Relaxed surfaces of Mg2HgS3 (Fdd2)

Miller indices refer to the conventional cell with roughly a = 8.2 Å, b = 24.5 Å, c = 11.6 Å. A slab's termination, or an adsorbate's site, needn't be the most stable one. Unless it was free, the lattice is the bulk crystal's, which may come from another functional.

A (010) slab (4 Hg, 8 Mg and 12 S atoms), relaxed in r2SCAN:
24
Lattice="7.0396 0 0 -2.3608 6.6319 0 0 0 24.5133" pbc="T T F"
S 5.818 0.725 7.086
S 1.243 4.223 7.12
Hg -0.848 3.072 7.642
Mg 1.302 6.536 7.611
Mg 6.962 0.009 9.108
Mg 2.294 3.393 9.146
S 2.188 0.941 9.17
S 4.59 4.213 9.322
S 5.831 0.94 11.111
S 1.093 4.109 11.197
Hg 3.421 0.041 11.309
Mg 5.783 3.393 11.293
Hg 6.94 0.041 13.204
Mg 2.263 3.393 13.22
S 4.613 4.109 13.317
S 2.311 0.94 13.402
S 1.071 4.213 15.191
S 5.708 0.941 15.343
Mg 3.443 0.009 15.405
Mg 5.814 3.393 15.368
Hg 2.672 3.072 16.871
Mg -2.218 6.536 16.902
S 2.299 0.725 17.428
S 4.762 4.223 17.394

A (132) slab (24 Hg, 48 Mg and 72 S atoms), relaxed in r2SCAN with the first 48 atoms held:
144
Lattice="17.2188 0 0 -5.7419 16.2518 0 0 0 24.6557" pbc="T T F"
S 1.511 4.039 11.223
S 12.99 8.102 11.223
S 7.095 0.086 11.334
Mg 2.893 2.021 11.308
Mg 8.608 2.009 11.332
Mg 14.323 2.032 11.32
S 7.27 4.054 11.346
Mg 2.867 6.072 11.332
Mg 8.599 6.107 11.331
Mg 14.355 6.072 11.297
S 1.413 8.034 11.263
S 7.109 8.053 11.322
Mg -2.873 10.146 11.32
Hg 2.906 10.118 11.298
Hg 8.567 10.168 11.348
S 12.868 12.101 11.307
S 1.334 12.152 11.318
S 7.093 12.275 11.334
Hg -2.838 14.178 11.295
Mg 8.606 14.209 11.32
S 1.453 0.046 11.401
S 12.955 4.065 11.397
Hg 2.831 14.234 11.351
S 7.234 16.239 11.382
S 15.763 1.935 13.294
S 10.121 2.003 13.254
Hg 0.037 4.019 13.33
S 9.999 6.002 13.339
S -1.535 6.053 13.35
Hg 11.512 8.079 13.327
Mg 11.5 12.174 13.34
S 10.119 14.192 13.254
Mg 5.743 16.225 13.328
Mg 5.73 0.008 13.363
S 4.239 1.954 13.353
Mg 11.477 4.047 13.352
Hg 5.698 4.069 13.38
S 4.224 6.176 13.365
Hg -0.038 8.135 13.383
Mg 5.737 8.11 13.352
S 4.365 10.14 13.414
S -1.516 10.239 13.365
S 10.06 10.199 13.433
Mg -0.003 12.162 13.363
Mg 5.711 12.185 13.351
S -1.341 14.207 13.377
S 4.344 14.218 13.428
Mg 11.475 16.225 13.363
S 12.984 0.004 7.01
S 7.251 4.037 7.012
S 12.831 3.997 7.021
S 1.459 0.015 7.06
S 12.723 8.105 7.133
S 1.286 3.948 7.179
S 7.058 7.996 7.183
S 1.31 8.253 7.203
S 7.061 12.282 7.192
S 12.766 12.336 7.212
S 1.377 16.243 7.241
S 1.417 12.179 7.252
Mg 2.584 2.025 7.644
Mg 8.296 1.996 7.619
Mg 14.046 2.036 7.606
Mg 8.338 6.054 7.633
Mg 8.33 14.234 7.62
Hg 2.341 6.095 7.697
Hg 13.986 6.078 7.718
Hg 8.134 10.133 7.69
Hg -3.366 10.2 7.727
Mg 2.597 10.186 7.686
Mg 2.518 14.221 7.672
Mg -3.163 14.263 7.664
Hg 5.875 4.08 9.123
Hg 5.896 16.225 9.142
Hg 0.1 0.026 9.179
Mg 5.763 0.015 9.243
Mg 0.006 4.032 9.245
Hg 11.548 4.035 9.208
Mg 5.757 8.067 9.238
Mg 11.476 8.12 9.25
Mg -0.022 8.157 9.232
S 4.441 10.138 9.223
Mg 0.014 12.158 9.214
Mg 5.765 12.202 9.249
S -1.333 14.214 9.209
S 4.305 1.982 9.305
S 9.996 1.983 9.313
S 15.725 2.096 9.314
S 10.024 6.15 9.335
S 10.136 10.164 9.295
Mg 11.462 12.219 9.261
S 4.328 14.173 9.251
S 10.015 14.194 9.321
S -1.342 6.083 9.371
S 4.31 6.107 9.355
S -1.404 10.167 9.368
S 7.259 8.093 15.276
S 7.185 12.122 15.303
S 1.52 12.167 15.281
S 1.427 16.198 15.342
S 1.377 0.047 15.381
Mg 2.884 1.987 15.428
S 1.518 4.025 15.431
S 7.235 4.063 15.449
S 12.871 4.098 15.367
Mg 2.872 6.064 15.437
Mg 8.633 6.067 15.414
Mg 14.35 6.053 15.444
S 1.511 8.111 15.446
S 13.022 8.101 15.406
Mg 2.887 10.138 15.418
Mg 8.602 10.139 15.45
Mg -2.882 10.156 15.437
S 12.893 12.144 15.367
Mg 2.862 14.221 15.421
S 7.126 16.203 15.36
Hg 8.802 1.987 15.497
Hg 14.417 2.011 15.534
Hg -2.792 14.24 15.549
Hg 8.752 14.165 15.486
Hg 5.329 8.059 16.92
Mg -0.309 4.034 16.996
Mg 5.422 3.982 17.011
Mg -0.334 8.073 16.985
Hg 11.009 8.127 16.986
Hg -0.37 12.134 16.983
Hg 5.264 12.215 16.951
Mg 11.164 12.193 17.03
Mg -0.277 16.233 17.029
Mg 16.885 0.006 17.064
Mg 11.175 4.043 17.057
Mg 5.438 16.227 17.055
S 4.261 1.967 17.418
S -1.461 6.043 17.406
S 4.189 5.951 17.476
S 9.906 5.993 17.483
S -1.555 10.049 17.473
S 4.124 10.113 17.532
S 9.9 10.246 17.502
S 4.122 14.313 17.504
S 15.799 2.034 17.637
S 10.078 14.219 17.627
S 10.107 2.007 17.654
S -1.437 14.254 17.685
